Relaxed crystal structures

Ag3NiF6 (P21/c), relaxed in r2SCAN+U:
{"group": "P2_1/c", "cell": {"a": 8.67, "b": 5.492, "c": 5.62, "beta": 89.64}, "sites": [["Ni", "2c", 0, 0, 0.5], ["Ag", "2d", 0.5, 0, 0.5], ["Ag", "4e", 0.2277, 0.9888, 0.0487], ["F", "4e", 0.2216, 0.0879, 0.4722], ["F", "4e", 0.0432, 0.709, 0.2885], ["F", "4e", 0.4328, 0.6765, 0.318]]}

Rb2NiF5 (P4/mmm), relaxed in r2SCAN+U:
{"group": "P4/mmm", "cell": {"a": 5.988, "c": 4.013}, "sites": [["Ni", "1a", 0, 0, 0], ["Rb", "2e", 0, 0.5, 0.5], ["F", "1b", 0, 0, 0.5], ["F", "4j", 0.2145, 0.2145, 0]]}

RbNiF4 (P-62m), relaxed in r2SCAN+U:
{"group": "P-62m", "cell": {"a": 8.841, "c": 3.949}, "sites": [["Rb", "3g", 0.5773, 0, 0.5], ["Ni", "3f", 0.2313, 0, 0], ["F", "3g", 0.2298, 0, 0.5], ["F", "3f", 0.8203, 0, 0], ["F", "6j", 0.4558, 0.1653, 0]]}

BaNiF5 (P42/mmc), relaxed in r2SCAN+U:
{"group": "P4_2/mmc", "cell": {"a": 5.618, "c": 7.852}, "sites": [["Ni", "2e", 0, 0, 0.25], ["Ba", "2c", 0, 0.5, 0], ["F", "2a", 0, 0, 0], ["F", "8n", 0.2279, 0.2279, 0.25]]}

Ag2NiF6 (C2/m), relaxed in r2SCAN+U:
{"group": "C2/m", "cell": {"a": 5.695, "b": 9.074, "c": 4.626, "beta": 96.39}, "sites": [["Ni", "2a", 0, 0, 0], ["Ag", "4h", 0, 0.3233, 0.5], ["F", "4i", 0.3193, 0, 0.2518], ["F", "8j", 0.862, 0.1532, 0.2291]]}
